Relaxed structures from a DFT study of In on P's site at the P core of the perfect 60° dislocation in InP (F-43m)

They can include metastable forms and reference structures, such as a clean host or a free molecule. Learned potentials proposed many of the starting structures, and made any amorphous part.

The defect in the perfect supercell (In289P287, net moment 2 μB), relaxed in r2SCAN:
576
Lattice="21.7031 -20.4618 0 21.7031 20.4618 0 0 0 16.707" pbc="T T T"
P 21.712 -17.895 0.006
In 24.123 -17.046 0.004
P 16.883 -14.477 0.006
P 24.117 -14.489 0.001
In 19.296 -13.632 0.004
In 26.527 -13.639 -0.001
P 12.056 -11.08 0.003
P 19.292 -11.076 0.001
In 14.468 -10.229 0.002
In 21.704 -10.227 -0.001
P 14.467 -7.672 0.001
In 9.645 -6.82 0.003
In 16.879 -6.82 -0.001
P 9.647 -4.263 0.002
P 31.366 -4.25 0.003
In 4.83 -3.41 0.004
In 12.058 -3.411 0
P 4.827 -0.853 0.004
P 12.059 -0.854 -0.001
P 41.016 -0.84 0.013
P 33.752 -0.748 0.047
In 0.018 0.01 0.011
In 7.238 -0.002 0.002
In 28.939 0.003 0.001
In 36.19 0.035 0.02
P 7.236 2.555 0
P 28.938 2.56 0.001
P 36.178 2.589 0.014
In 9.648 3.404 -0.001
In 31.348 3.416 0
In 38.592 3.43 0.01
P 24.114 5.969 -0.001
P 31.348 5.973 0.002
In 26.525 6.822 0.001
In 33.76 6.825 0.004
P 26.525 9.379 0.002
In 21.701 10.232 0
In 28.936 10.234 0.003
P 21.703 12.79 0.004
P 28.936 12.791 0.004
In 24.115 13.643 0.005
P 24.123 16.2 0.007
In 19.363 17.063 0.04
P 38.673 -4.259 0.075
In 33.749 -3.278 0.179
In 20.502 -17.047 2.093
P 20.498 -14.49 2.091
P 27.734 -14.492 2.087
In 15.675 -13.631 2.095
In 22.91 -13.639 2.089
P 15.674 -11.075 2.092
P 22.907 -11.082 2.088
P 30.143 -11.083 2.082
In 10.85 -10.228 2.091
In 18.086 -10.227 2.09
In 25.318 -10.23 2.086
P 10.85 -7.671 2.091
P 18.085 -7.67 2.088
P 25.318 -7.672 2.084
P 32.555 -7.674 2.079
In 13.262 -6.82 2.089
In 20.496 -6.82 2.086
In 27.73 -6.821 2.08
In 34.966 -6.824 2.059
P 6.033 -4.262 2.093
P 13.263 -4.263 2.088
P 20.495 -4.263 2.084
P 27.721 -4.262 2.084
In 8.444 -3.411 2.091
In 15.673 -3.411 2.086
In 22.905 -3.409 2.082
In 30.131 -3.408 2.085
In 37.401 -3.401 2.119
P 8.443 -0.854 2.09
P 15.676 -0.854 2.085
P 22.908 -0.851 2.084
P 1.219 -0.849 2.099
P 30.142 -0.847 2.092
P 37.385 -0.843 2.103
In 3.627 0.004 2.094
In 10.854 -0.003 2.088
In 18.087 -0.003 2.084
In 25.319 0.002 2.084
In 39.799 0.006 2.098
In 32.534 0.059 2.134
P 3.623 2.561 2.092
P 10.854 2.554 2.087
P 18.088 2.554 2.083
P 25.321 2.559 2.086
P 32.546 2.606 2.11
P 39.793 2.564 2.095
In 6.034 3.412 2.089
In 13.265 3.405 2.086
In 20.498 3.411 2.084
In 27.732 3.413 2.089
In 34.968 3.429 2.102
P 13.265 5.961 2.085
P 20.498 5.968 2.084
P 27.731 5.97 2.09
P 34.966 5.984 2.097
In 8.442 6.82 2.084
In 15.677 6.811 2.083
In 22.909 6.822 2.087
In 30.141 6.826 2.09
P 15.679 9.367 2.082
P 22.908 9.379 2.088
P 30.142 9.382 2.091
In 10.853 10.228 2.077
In 18.087 10.232 2.087
In 25.319 10.232 2.09
P 18.081 12.79 2.083
P 25.321 12.789 2.092
In 20.496 13.64 2.092
In 27.732 13.643 2.092
P 20.541 16.197 2.126
In 22.942 17.055 2.108
P 34.99 -4.262 2.162
P 21.706 -17.902 4.181
In 24.118 -17.05 4.179
P 16.88 -14.491 4.181
P 24.116 -14.492 4.177
In 19.291 -13.64 4.18
In 26.527 -13.64 4.175
P 12.055 -11.076 4.182
P 19.29 -11.082 4.178
P 26.526 -11.082 4.173
In 14.467 -10.227 4.18
In 21.701 -10.231 4.176
In 28.938 -10.23 4.171
P 14.467 -7.671 4.178
P 21.7 -7.673 4.174
P 28.937 -7.671 4.169
In 9.646 -6.82 4.18
In 16.878 -6.82 4.176
In 24.111 -6.82 4.171
In 31.349 -6.819 4.168
P 9.649 -4.263 4.179
P 16.877 -4.264 4.174
P 24.107 -4.263 4.171
P 31.347 -4.259 4.17
P 38.6 -4.263 4.205
In 4.837 -3.408 4.186
In 12.059 -3.411 4.177
In 19.287 -3.412 4.17
In 26.516 -3.408 4.171
In 33.756 -3.4 4.213
P 4.83 -0.851 4.182
P 12.06 -0.854 4.176
P 19.293 -0.856 4.171
P 26.521 -0.85 4.175
P 41.001 -0.85 4.187
P 33.758 -0.841 4.191
In 0.006 0.002 4.184
In 7.24 0.002 4.179
In 14.471 -0.003 4.174
In 21.702 0.001 4.171
In 28.931 0.004 4.178
In 36.173 0.005 4.189
P 7.238 2.559 4.177
P 14.472 2.554 4.173
P 21.703 2.558 4.172
P 28.933 2.563 4.18
P 36.172 2.563 4.186
In 9.649 3.411 4.175
In 16.883 3.404 4.171
In 24.114 3.412 4.173
In 31.336 3.437 4.196
In 38.584 3.413 4.183
P 9.648 5.968 4.172
P 16.885 5.961 4.17
P 24.115 5.969 4.175
P 31.343 5.99 4.187
In 12.059 6.82 4.171
In 19.294 6.82 4.173
In 26.525 6.823 4.178
In 33.758 6.83 4.185
P 12.059 9.378 4.167
P 19.293 9.377 4.174
P 26.525 9.38 4.179
In 14.472 10.229 4.164
In 21.705 10.23 4.178
In 28.936 10.234 4.179
P 14.471 12.786 4.152
P 21.704 12.787 4.18
P 28.937 12.791 4.18
In 16.883 13.641 4.176
In 24.116 13.64 4.182
P 24.134 16.198 4.196
In 19.306 17.054 4.194
In 34.969 -6.83 6.243
P 15.679 9.371 6.25
In 20.498 -17.051 6.269
P 20.497 -14.494 6.267
P 27.733 -14.494 6.263
In 15.673 -13.64 6.269
In 22.908 -13.642 6.265
P 15.671 -11.083 6.268
P 22.907 -11.084 6.263
P 30.143 -11.084 6.259
In 10.849 -10.227 6.27
In 18.082 -10.231 6.265
In 25.318 -10.232 6.261
P 10.85 -7.67 6.269
P 18.081 -7.674 6.264
P 25.316 -7.674 6.259
P 32.554 -7.675 6.254
In 13.262 -6.82 6.267
In 20.492 -6.822 6.261
In 27.727 -6.821 6.256
P 6.038 -4.263 6.273
P 13.264 -4.263 6.266
P 20.487 -4.265 6.259
P 27.721 -4.263 6.256
P 34.98 -4.272 6.264
In 8.447 -3.41 6.269
In 15.675 -3.412 6.263
In 22.894 -3.409 6.255
In 30.131 -3.409 6.253
In 37.388 -3.41 6.288
P 1.21 -0.852 6.272
P 8.445 -0.853 6.267
P 15.677 -0.856 6.262
P 22.905 -0.852 6.26
P 37.379 -0.852 6.276
P 30.139 -0.85 6.264
In 3.621 0.001 6.269
In 10.855 -0.001 6.264
In 18.088 -0.007 6.26
In 25.314 0.004 6.262
In 32.549 0.011 6.276
In 39.791 0.001 6.275
P 18.091 2.549 6.257
P 3.619 2.558 6.267
P 10.855 2.556 6.263
P 25.316 2.561 6.264
P 32.55 2.568 6.273
P 39.789 2.559 6.272
In 6.031 3.41 6.265
In 13.266 3.407 6.261
In 20.499 3.41 6.261
In 27.726 3.415 6.267
In 34.964 3.414 6.274
P 13.265 5.964 6.258
P 20.499 5.967 6.261
P 27.729 5.972 6.268
P 34.964 5.971 6.271
In 8.441 6.82 6.261
In 15.678 6.814 6.255
In 22.91 6.82 6.264
In 30.136 6.834 6.275
P 22.91 9.377 6.266
P 30.139 9.388 6.271
In 10.852 10.228 6.256
In 18.088 10.23 6.263
In 25.321 10.231 6.268
P 18.088 12.788 6.266
P 25.321 12.788 6.27
In 20.499 13.64 6.269
In 27.732 13.642 6.269
P 20.506 16.198 6.282
In 22.916 17.053 6.276
P 26.523 -11.085 8.349
In 28.935 -10.234 8.347
P 21.695 -7.676 8.349
P 28.932 -7.676 8.344
In 24.105 -6.823 8.345
In 31.344 -6.823 8.341
P 24.092 -4.266 8.342
P 31.337 -4.264 8.338
In 26.496 -3.408 8.332
In 33.749 -3.409 8.316
P 26.52 -0.851 8.348
P 14.472 2.552 8.348
In 16.885 3.397 8.344
P 9.647 5.965 8.349
P 16.889 5.951 8.336
In 12.059 6.815 8.346
In 19.294 6.82 8.35
P 12.058 9.372 8.343
In 14.472 10.218 8.336
P 14.474 12.773 8.326
P 21.703 -17.904 8.358
In 24.115 -17.052 8.355
P 16.877 -14.495 8.357
P 24.113 -14.495 8.354
In 19.289 -13.643 8.355
In 26.525 -13.643 8.351
P 12.055 -11.081 8.357
P 19.287 -11.085 8.353
In 14.466 -10.23 8.356
In 21.698 -10.233 8.35
P 14.467 -7.673 8.355
In 9.645 -6.82 8.357
In 16.878 -6.821 8.353
P 9.65 -4.263 8.357
P 16.878 -4.264 8.352
P 38.586 -4.264 8.379
In 4.829 -3.41 8.358
In 12.06 -3.412 8.354
In 19.289 -3.412 8.351
P 4.827 -0.853 8.356
P 12.06 -0.855 8.352
P 19.292 -0.856 8.35
P 33.756 -0.851 8.359
P 40.996 -0.853 8.363
In 0.001 0 8.36
In 7.238 -0.001 8.354
In 14.471 -0.005 8.35
In 21.702 -0.001 8.35
In 28.931 0.005 8.35
In 36.17 -0.001 8.363
P 7.237 2.557 8.352
P 21.703 2.557 8.351
P 28.933 2.562 8.354
P 36.169 2.557 8.361
In 9.648 3.408 8.35
In 24.113 3.411 8.354
In 31.343 3.419 8.358
In 38.581 3.409 8.36
P 24.113 5.968 8.354
P 31.345 5.975 8.358
In 26.523 6.822 8.357
In 33.758 6.823 8.359
P 19.294 9.378 8.351
P 26.525 9.379 8.358
In 21.705 10.23 8.354
In 28.934 10.236 8.36
P 21.704 12.788 8.358
P 28.936 12.792 8.359
In 16.882 13.639 8.355
In 24.115 13.641 8.358
P 24.123 16.198 8.361
In 19.295 17.05 8.366
In 20.497 -17.052 10.446
P 20.494 -14.495 10.444
P 27.731 -14.497 10.439
In 15.672 -13.639 10.445
In 22.905 -13.644 10.441
P 15.672 -11.082 10.444
P 22.901 -11.087 10.439
P 30.14 -11.09 10.435
In 10.85 -10.229 10.446
In 18.083 -10.23 10.442
In 25.311 -10.236 10.436
P 10.851 -7.673 10.445
P 18.083 -7.673 10.441
P 25.305 -7.679 10.433
P 32.549 -7.684 10.427
In 13.262 -6.821 10.443
In 20.494 -6.822 10.439
In 27.714 -6.829 10.428
In 34.965 -6.845 10.411
P 6.032 -4.263 10.447
P 13.264 -4.264 10.443
P 20.494 -4.265 10.439
P 27.683 -4.271 10.419
P 34.974 -4.285 10.366
In 8.443 -3.411 10.444
In 15.675 -3.412 10.441
In 22.904 -3.411 10.439
In 30.079 -3.41 10.395
P 1.212 -0.852 10.445
P 8.442 -0.855 10.442
P 15.676 -0.855 10.439
P 22.907 -0.853 10.439
P 30.137 -0.853 10.436
In 3.622 0 10.444
In 10.854 -0.005 10.44
In 18.087 -0.004 10.439
In 25.318 0 10.439
In 32.549 0.011 10.444
P 3.62 2.557 10.442
P 10.852 2.551 10.438
P 18.087 2.553 10.437
P 25.319 2.557 10.441
P 32.551 2.568 10.445
P 39.788 2.558 10.448
In 6.031 3.408 10.441
In 13.264 3.4 10.436
In 20.497 3.409 10.439
In 27.73 3.412 10.444
P 13.265 5.955 10.432
P 20.497 5.967 10.439
P 27.73 5.969 10.445
P 34.964 5.97 10.447
In 8.439 6.815 10.437
In 15.683 6.789 10.423
In 22.908 6.821 10.442
In 30.14 6.824 10.447
P 15.69 9.34 10.406
P 22.908 9.379 10.444
P 30.141 9.381 10.447
In 10.85 10.22 10.432
In 18.087 10.233 10.44
In 25.319 10.231 10.446
P 18.082 12.793 10.449
P 25.32 12.789 10.447
In 20.496 13.64 10.445
In 27.73 13.643 10.447
P 20.509 16.198 10.449
In 22.918 17.052 10.448
In 37.38 -3.409 10.473
P 37.379 -0.853 10.451
In 39.792 0.001 10.453
In 34.966 3.412 10.45
In 33.633 -3.446 12.351
P 21.707 -17.902 12.533
In 24.118 -17.053 12.53
P 16.877 -14.491 12.533
P 24.111 -14.496 12.529
In 19.29 -13.639 12.531
In 26.522 -13.648 12.526
P 12.056 -11.081 12.534
P 19.289 -11.082 12.53
P 26.513 -11.092 12.524
In 14.467 -10.23 12.532
In 21.7 -10.231 12.528
In 28.923 -10.245 12.52
P 14.467 -7.673 12.531
P 21.699 -7.673 12.527
P 28.91 -7.689 12.516
In 9.645 -6.821 12.533
In 16.878 -6.821 12.53
In 24.11 -6.821 12.526
In 31.321 -6.847 12.508
P 9.648 -4.264 12.533
P 16.879 -4.264 12.529
P 24.11 -4.264 12.527
P 31.247 -4.288 12.481
In 4.828 -3.411 12.534
In 12.058 -3.412 12.531
In 19.29 -3.412 12.527
In 26.521 -3.411 12.529
P 4.825 -0.854 12.533
P 12.059 -0.855 12.529
P 19.293 -0.855 12.527
P 26.524 -0.854 12.527
P 33.755 -0.874 12.526
P 41.005 -0.848 12.539
In 0.009 0.002 12.534
In 7.236 -0.004 12.531
In 14.47 -0.004 12.528
In 21.703 0 12.527
In 28.935 -0.001 12.528
In 36.172 -0.01 12.54
P 7.234 2.552 12.529
P 14.47 2.553 12.526
P 21.703 2.557 12.527
P 28.938 2.557 12.531
P 36.169 2.553 12.537
In 9.646 3.4 12.526
In 16.882 3.403 12.526
In 24.114 3.411 12.529
In 31.348 3.415 12.536
In 38.581 3.413 12.535
P 9.641 5.955 12.525
P 16.882 5.959 12.524
P 24.114 5.968 12.53
P 31.347 5.972 12.535
In 12.055 6.8 12.52
In 19.291 6.819 12.527
In 26.524 6.822 12.533
In 33.759 6.824 12.535
P 12.053 9.354 12.518
P 19.291 9.377 12.528
P 26.525 9.379 12.534
In 14.481 10.162 12.492
In 21.701 10.232 12.532
In 28.935 10.233 12.534
P 14.492 12.706 12.459
P 21.702 12.79 12.535
P 28.936 12.79 12.534
In 24.113 13.641 12.535
In 16.873 13.652 12.541
P 24.121 16.198 12.536
In 19.302 17.052 12.536
P 38.586 -4.246 12.572
In 34.892 -7.014 14.509
In 20.522 -17.024 14.623
P 20.507 -14.472 14.621
P 27.716 -14.511 14.617
In 15.674 -13.637 14.622
In 22.918 -13.63 14.619
P 15.673 -11.08 14.621
P 22.91 -11.075 14.617
P 30.104 -11.125 14.611
In 10.85 -10.229 14.622
In 18.084 -10.229 14.619
In 25.321 -10.228 14.615
P 32.472 -7.766 14.598
P 10.851 -7.672 14.621
P 18.084 -7.672 14.618
P 25.318 -7.671 14.614
In 13.262 -6.82 14.62
In 20.495 -6.821 14.616
In 27.73 -6.821 14.612
P 6.032 -4.263 14.623
P 13.263 -4.264 14.619
P 20.495 -4.264 14.616
P 27.733 -4.263 14.616
In 34.985 -4.275 14.617
In 8.443 -3.411 14.621
In 15.674 -3.412 14.617
In 22.905 -3.41 14.615
In 30.148 -3.407 14.619
P 1.21 -0.852 14.625
P 8.442 -0.854 14.62
P 15.675 -0.855 14.616
P 22.909 -0.853 14.615
P 30.143 -0.851 14.618
P 37.439 -0.748 14.639
In 3.62 -0.003 14.622
In 10.853 -0.003 14.618
In 18.087 -0.003 14.615
In 25.32 0.001 14.616
In 32.554 -0.004 14.616
In 39.846 0.063 14.63
P 3.614 2.553 14.621
P 10.852 2.553 14.616
P 18.088 2.553 14.615
P 25.32 2.558 14.617
P 32.556 2.558 14.62
P 39.814 2.609 14.627
In 6.025 3.397 14.619
In 13.264 3.404 14.615
In 20.498 3.41 14.615
In 27.731 3.411 14.619
In 34.967 3.415 14.624
P 13.263 5.96 14.612
P 20.497 5.968 14.615
P 27.731 5.969 14.62
P 34.965 5.972 14.623
In 8.424 6.787 14.615
In 15.676 6.81 14.614
In 22.908 6.821 14.618
In 30.141 6.825 14.622
P 15.674 9.366 14.61
P 22.908 9.379 14.62
P 30.142 9.382 14.622
In 10.812 10.155 14.607
In 18.082 10.229 14.615
In 25.319 10.232 14.621
P 18.085 12.788 14.619
P 25.32 12.789 14.623
In 20.497 13.644 14.624
In 27.731 13.642 14.622
P 20.508 16.202 14.628
In 22.918 17.052 14.624
In 37.535 -3.281 14.733
P 26.524 -11.081 16.705
In 28.936 -10.229 16.702
P 21.702 -7.671 16.705
P 28.941 -7.668 16.7
In 24.113 -6.819 16.703
In 31.358 -6.816 16.698
P 16.879 -4.263 16.705
P 24.111 -4.262 16.702
In 19.29 -3.411 16.703
In 26.522 -3.41 16.7
P 19.293 -0.854 16.703
P 26.527 -0.852 16.704
In 14.47 -0.003 16.704
In 21.703 0.001 16.703
P 14.47 2.554 16.703
P 21.704 2.558 16.703
In 16.882 3.405 16.702
In 24.114 3.411 16.705
P 9.646 5.96 16.704
P 16.883 5.961 16.702
In 12.059 6.81 16.703
In 19.292 6.821 16.704
P 12.056 9.366 16.698
P 19.29 9.379 16.704
In 14.471 10.22 16.702
P 14.454 12.78 16.668
In 16.869 13.644 16.697
